RuAg6Ir2 (Immm)

This crystal was built from RuPt8 (I4/mmm; itself a constructed crystal) by replacing 25% of the Pt by Pd in an ordered pattern, then replacing Pt by Ag, then replacing Pd by Ir.

Method
PBEsol: plane-wave DFT (VASP), gave the structure
SevenNet-l3i5: machine-learned potential, relaxed for itself
r2SCAN: meta-GGA DFT (Quantum ESPRESSO), at the PBEsol geometry

Computing times, on virtual CPUs of a shared Intel Xeon server
Method | k-points | One run
PBEsol (VASP) | 8×8×8 | not given
TM (VASP) | 8×8×8 | not given
r2SCAN (Quantum ESPRESSO) | 8×8×8 | 9 min on 16 CPUs
SevenNet-l3i5 | n/a | under 1 s on 1 CPU
PBEsol+DMFT (w2dynamics) | 10×10×10 | not given
One run is the wall time to compute the 9-atom cell from scratch, at fixed geometry with those k-points, plus any analysis of its bands, orbitals and charges, which differs between methods. DMFT's k-points and times are for primitive cells, which can have fewer atoms, and one run covers its bands and all the iterations of its loop.

The density of states is a broadened average over interpolated bands, and can be 20% or more from the value at the Fermi level itself.

Properties
Property | Method and value
Formation energy (eV/atom) | PBEsol gives 0.488, SevenNet-l3i5 gives 0.501
Volume per atom (Å³) | PBEsol gives 15.65, SevenNet-l3i5 gives 17.14
Bulk modulus (GPa) | SevenNet-l3i5 gives 118
Density of states within 0.4 eV of E_F (states/eV per atom) | PBEsol gives 0.94, r2SCAN gives 0.82

It has no band gap in PBEsol, and the states at the Fermi level are mainly Ru d and Ir d. Dynamical mean-field theory (PBEsol+DMFT in w2dynamics; U = 4.7 eV and J = 0.62 eV on Ru d) describes the paramagnet at 600 K. Such results depend on U and J. The paramagnet is a Fermi liquid. It has a mass enhancement of 1.4 and unscreened d moments of up to 0.8 μB.

Stability
At 0 K, SevenNet-l3i5 finds a vibration that is very soft or unstable. In PBEsol it is unstable against its elements.

Structure
The crystal is orthorhombic (Immm). Its primitive cell in POSCAR format:
RuAg6Ir2
1.0
-3.9594 4.2533 2.0913
3.9594 -4.2533 2.0913
3.9594 4.2533 -2.0913
Ru Ag Ir
1 6 2
Direct
0 0 0
0.3345 0.3339 0.6684
0.6655 0.6661 0.3316
0.3345 0.6661 0.0006
0.6655 0.3339 0.9994
0.3373 0 0.3373
0.6627 0 0.6627
0 0.3265 0.3265
0 0.6735 0.6735